Computed properties of LaPtAsO6 (P312)

LaPtAsO6 was modelled from LaPtSbO6 (P312; itself a constructed crystal) by replacing Sb by As.

Structure relaxed by r2SCAN in our DFT code. Also run on that structure: G0W0@HSE06 (VASP). Relaxed separately: PBEsol (VASP).

Computing times, on virtual CPUs of a shared AMD EPYC server
Method | k-points | One run
r2SCAN (our DFT code) | 6×6×5 | 42 s on 1 CPU
PBEsol (VASP) | 6×6×5 | not given
r2SCAN (our DFT code, second run) | 6×6×5 | 23 s on 1 CPU
OFR2 (VASP) | 6×6×5 | not given
HISS (our DFT code) | 3×3×3 | 43 s on 1 CPU
HSE06 (VASP) | 3×3×3 | not given
G0W0@HSE06 (VASP) | 3×3×3 | not given
QSGW (VASP) | 2×2×2 | not given
G0W0+BSE (VASP) | 6×6×5 | not given
One run is the wall time to compute the 9-atom cell from scratch, at fixed geometry with those k-points, plus any analysis of its bands, orbitals and charges, which differs between methods. Semilocal runs correct the energies, forces and stresses of HISS (our DFT code) and HSE06 (VASP) for a coarse k-mesh, and a single run's time leaves them out. The time of a method with +BSE in its name includes its semilocal bands and screening, but not the run whose gap it borrows.

The G0W0@HSE06 k-mesh misses a band edge, which was reached by a step of 0.08 eV along the r2SCAN bands. Spin-orbit coupling is left out of the properties listed below, though the crystal holds Pt.

Band gap (eV): r2SCAN gives 2.86, G0W0@HSE06 gives 5.06, PBEsol gives 2.39
Formation energy (eV/atom): r2SCAN gives −1.895, PBEsol gives −1.835
Volume per atom (Å³): r2SCAN gives 12.97, PBEsol gives 12.90
Mean static permittivity: r2SCAN gives 14.0, PBEsol gives 14.3
Bulk modulus (GPa): PBEsol gives 162

In r2SCAN the gap is indirect; the valence edge is mainly O p and Pt d; the conduction edge is mainly Pt d and O p. QSGW tends to overestimate gaps. The self-consistent QSGW in the program VASP gives a band gap of 5.42 eV.

At 0 K, r2SCAN finds no imaginary vibration at the zone centre.

The crystal is trigonal (P312). Its primitive cell in extended XYZ format, in Å:
9
Lattice="-5.0969 0 0 2.5484 -4.414 0 0 0 5.1891" pbc="T T T"
O -1.876 -0.105 1.549
O -4.068 -1.573 1.549
O -1.701 -2.737 1.549
O -3.396 -2.737 3.64
O -3.22 -0.105 3.64
O -1.029 -1.573 3.64
As -2.548 -1.471 2.595
La 0 0 0
Pt 0 -2.943 2.595